Relaxed structures: Y4Zn3Al

The amount of Mg in Y4Zn3Al was varied, by putting it in place of one Zn atom (site 2 of 2) in cells of 32 and 16 atoms. In each cell the atoms and the lattice relaxed.

Y4Zn3Al (R-3m), relaxed in PBEsol:
{"group": "R-3m", "cell": {"a": 4.999, "c": 24.521}, "sites": [["Al", "3b", 0, 0, 0.5], ["Y", "6c", 0, 0, 0.1232], ["Y", "6c", 0, 0, 0.3733], ["Zn", "3a", 0, 0, 0], ["Zn", "6c", 0, 0, 0.2484]]}

Y4Zn3Al (R-3m), relaxed in r2SCAN+SOC:
{"group": "R-3m", "cell": {"a": 5.059, "c": 24.802}, "sites": [["Al", "3b", 0, 0, 0.5], ["Y", "6c", 0, 0, 0.1232], ["Y", "6c", 0, 0, 0.3733], ["Zn", "3a", 0, 0, 0], ["Zn", "6c", 0, 0, 0.2487]]}

Y4Zn3Al (R-3m), relaxed in HSE06:
{"group": "R-3m", "cell": {"a": 5.082, "c": 24.923}, "sites": [["Al", "3b", 0, 0, 0.5], ["Y", "6c", 0, 0, 0.1239], ["Y", "6c", 0, 0, 0.3739], ["Zn", "3a", 0, 0, 0], ["Zn", "6c", 0, 0, 0.2495]]}

Y4Zn3Al (R-3m), relaxed in HSE12:
{"group": "R-3m", "cell": {"a": 5.081, "c": 24.919}, "sites": [["Al", "3b", 0, 0, 0.5], ["Y", "6c", 0, 0, 0.1239], ["Y", "6c", 0, 0, 0.3739], ["Zn", "3a", 0, 0, 0], ["Zn", "6c", 0, 0, 0.2495]]}

Mg substituting for Zn (site 2 of 2) in Y4Zn3Al (R-3m), 8.33% Mg, relaxed in r2SCAN:
{"group": "R3m", "cell": {"a": 10.155, "c": 24.883}, "sites": [["Al", "3a", 0, 0, 0.4992], ["Al", "9b", 0.1709, 0.3418, 0.8353], ["Mg", "3a", 0, 0, 0.2476], ["Y", "3a", 0, 0, 0.1188], ["Y", "3a", 0, 0, 0.3763], ["Y", "3a", 0, 0, 0.6272], ["Y", "3a", 0, 0, 0.8746], ["Y", "9b", 0.0046, 0.5023, 0.374], ["Y", "9b", 0.0101, 0.5051, 0.6283], ["Y", "9b", 0.1682, 0.3364, 0.4565], ["Y", "9b", 0.1719, 0.3438, 0.2093], ["Zn", "3a", 0, 0, 0.751], ["Zn", "3a", 0, 0, 0.9992], ["Zn", "9b", 0.0084, 0.5042, 0.998], ["Zn", "9b", 0.167, 0.334, 0.0849], ["Zn", "9b", 0.1674, 0.3349, 0.5825]]}

Mg substituting for Zn (site 2 of 2) in Y4Zn3Al (R-3m), 8.33% Mg, relaxed in PBEsol:
{"group": "R3m", "cell": {"a": 10.037, "c": 24.602}, "sites": [["Al", "3a", 0, 0, 0.4993], ["Al", "9b", 0.1705, 0.341, 0.8351], ["Mg", "3a", 0, 0, 0.2476], ["Y", "3a", 0, 0, 0.119], ["Y", "3a", 0, 0, 0.3763], ["Y", "3a", 0, 0, 0.6271], ["Y", "3a", 0, 0, 0.8748], ["Y", "9b", 0.0039, 0.5019, 0.3739], ["Y", "9b", 0.0096, 0.5048, 0.6282], ["Y", "9b", 0.1682, 0.3364, 0.4565], ["Y", "9b", 0.1718, 0.3436, 0.2093], ["Zn", "3a", 0, 0, 0.7511], ["Zn", "3a", 0, 0, 0.9991], ["Zn", "9b", 0.0075, 0.5038, 0.9982], ["Zn", "9b", 0.167, 0.334, 0.0852], ["Zn", "9b", 0.1676, 0.3352, 0.5822]]}

Mg substituting for Zn (site 2 of 2) in Y4Zn3Al (R-3m), 8.33% Mg, relaxed in r2SCAN+SOC:
{"group": "R3m", "cell": {"a": 10.154, "c": 24.88}, "sites": [["Al", "3a", 0, 0, 0.4992], ["Al", "9b", 0.1709, 0.3418, 0.8353], ["Mg", "3a", 0, 0, 0.2475], ["Y", "3a", 0, 0, 0.1188], ["Y", "3a", 0, 0, 0.3762], ["Y", "3a", 0, 0, 0.6272], ["Y", "3a", 0, 0, 0.8746], ["Y", "9b", 0.0046, 0.5023, 0.374], ["Y", "9b", 0.01, 0.505, 0.6283], ["Y", "9b", 0.1682, 0.3365, 0.4565], ["Y", "9b", 0.1719, 0.3437, 0.2093], ["Zn", "3a", 0, 0, 0.7509], ["Zn", "3a", 0, 0, 0.9991], ["Zn", "9b", 0.0083, 0.5042, 0.998], ["Zn", "9b", 0.167, 0.3341, 0.0849], ["Zn", "9b", 0.1675, 0.3349, 0.5825]]}

Mg substituting for Zn (site 2 of 2) in Y4Zn3Al (R-3m), 8.33% Mg, relaxed in HSE06:
{"group": "R3m", "cell": {"a": 10.198, "c": 24.993}, "sites": [["Al", "3a", 0, 0, 0.4995], ["Al", "9b", 0.1703, 0.3405, 0.835], ["Mg", "3a", 0, 0, 0.2485], ["Y", "3a", 0, 0, 0.1202], ["Y", "3a", 0, 0, 0.3766], ["Y", "3a", 0, 0, 0.6266], ["Y", "3a", 0, 0, 0.8744], ["Y", "9b", 0.0035, 0.5017, 0.3745], ["Y", "9b", 0.0089, 0.5044, 0.6274], ["Y", "9b", 0.1679, 0.3358, 0.4572], ["Y", "9b", 0.171, 0.342, 0.2087], ["Zn", "3a", 0, 0, 0.7505], ["Zn", "3a", 0, 0, 0.9996], ["Zn", "9b", 0.0075, 0.5037, 0.9982], ["Zn", "9b", 0.1668, 0.3336, 0.0839], ["Zn", "9b", 0.1672, 0.3343, 0.5832]]}

Mg substituting for Zn (site 2 of 2) in Y4Zn3Al (R-3m), 8.33% Mg, relaxed in HSE12:
{"group": "R3m", "cell": {"a": 10.196, "c": 24.989}, "sites": [["Al", "3a", 0, 0, 0.4995], ["Al", "9b", 0.1703, 0.3406, 0.835], ["Mg", "3a", 0, 0, 0.2486], ["Y", "3a", 0, 0, 0.1203], ["Y", "3a", 0, 0, 0.3766], ["Y", "3a", 0, 0, 0.6265], ["Y", "3a", 0, 0, 0.8744], ["Y", "9b", 0.0034, 0.5017, 0.3745], ["Y", "9b", 0.0088, 0.5044, 0.6273], ["Y", "9b", 0.1679, 0.3358, 0.4572], ["Y", "9b", 0.1709, 0.3419, 0.2086], ["Zn", "3a", 0, 0, 0.7507], ["Zn", "3a", 0, 0, 0.9996], ["Zn", "9b", 0.0077, 0.5039, 0.9981], ["Zn", "9b", 0.1668, 0.3336, 0.0839], ["Zn", "9b", 0.1672, 0.3343, 0.5832]]}

Mg substituting for Zn (site 2 of 2) in Y4Zn3Al (R-3m), 16.7% Mg, relaxed in r2SCAN:
16
Lattice="-2.5462 4.4102 0 2.5462 4.4102 0 0 -2.9401 -16.6694" pbc="T T T"
Y 0 0 -15.662
Zn 0 2.94 -14.614
Y 0 5.88 -13.688
Al 0 0 -12.42
Y 0 2.94 -11.554
Mg 0 5.88 -10.445
Y 0 0 -9.201
Zn 0 2.94 -8.475
Y 0 5.88 -7.219
Zn 0 0 -6.153
Y 0 2.94 -5.254
Al 0 5.88 -4.12
Y 0 0 -3.076
Zn 0 2.94 -2.111
Y 0 5.88 -0.992
Zn 0 0 -0.034

Mg substituting for Zn (site 2 of 2) in Y4Zn3Al (R-3m), 16.7% Mg, relaxed in PBEsol:
16
Lattice="-2.5157 4.3574 0 2.5157 4.3574 0 0 -2.9049 -16.4759" pbc="T T T"
Y 0 0 -15.483
Zn 0 2.905 -14.44
Y 0 5.81 -13.529
Al 0 0 -12.286
Y 0 2.905 -11.419
Mg 0 5.81 -10.326
Y 0 0 -9.099
Zn 0 2.905 -8.365
Y 0 5.81 -7.133
Zn 0 0 -6.076
Y 0 2.905 -5.189
Al 0 5.81 -4.073
Y 0 0 -3.04
Zn 0 2.905 -2.095
Y 0 5.81 -0.983
Zn 0 0 -0.033

Mg substituting for Zn (site 2 of 2) in Y4Zn3Al (R-3m), 16.7% Mg, relaxed in r2SCAN+SOC:
16
Lattice="-2.5462 4.4102 0 2.5462 4.4102 0 0 -2.9402 -16.6655" pbc="T T T"
Y 0 0 -15.659
Zn 0 2.94 -14.612
Y 0 5.88 -13.686
Al 0 0 -12.417
Y 0 2.94 -11.551
Mg 0 5.88 -10.442
Y 0 0 -9.199
Zn 0 2.94 -8.474
Y 0 5.88 -7.217
Zn 0 0 -6.152
Y 0 2.94 -5.252
Al 0 5.88 -4.119
Y 0 0 -3.075
Zn 0 2.94 -2.11
Y 0 5.88 -0.992
Zn 0 0 -0.034

Mg substituting for Zn (site 2 of 2) in Y4Zn3Al (R-3m), 16.7% Mg, relaxed in HSE06:
16
Lattice="-2.5562 4.4274 0 2.5562 4.4274 0 0 -2.9516 -16.7319" pbc="T T T"
Y 0 0 -15.707
Zn 0 2.952 -14.677
Y 0 5.903 -13.712
Al 0 0 -12.475
Y 0 2.952 -11.591
Mg 0 5.903 -10.472
Y 0 0 -9.271
Zn 0 2.952 -8.486
Y 0 5.903 -7.249
Zn 0 0 -6.208
Y 0 2.952 -5.255
Al 0 5.903 -4.142
Y 0 0 -3.105
Zn 0 2.952 -2.098
Y 0 5.903 -1.011
Zn 0 0 -0.029

Mg substituting for Zn (site 2 of 2) in Y4Zn3Al (R-3m), 16.7% Mg, relaxed in HSE12:
16
Lattice="-2.5555 4.4263 0 2.5555 4.4263 0 0 -2.9509 -16.7295" pbc="T T T"
Y 0 0 -15.704
Zn 0 2.951 -14.672
Y 0 5.902 -13.708
Al 0 0 -12.474
Y 0 2.951 -11.588
Mg 0 5.902 -10.47
Y 0 0 -9.273
Zn 0 2.951 -8.484
Y 0 5.902 -7.25
Zn 0 0 -6.208
Y 0 2.951 -5.255
Al 0 5.902 -4.142
Y 0 0 -3.106
Zn 0 2.951 -2.098
Y 0 5.902 -1.011
Zn 0 0 -0.029
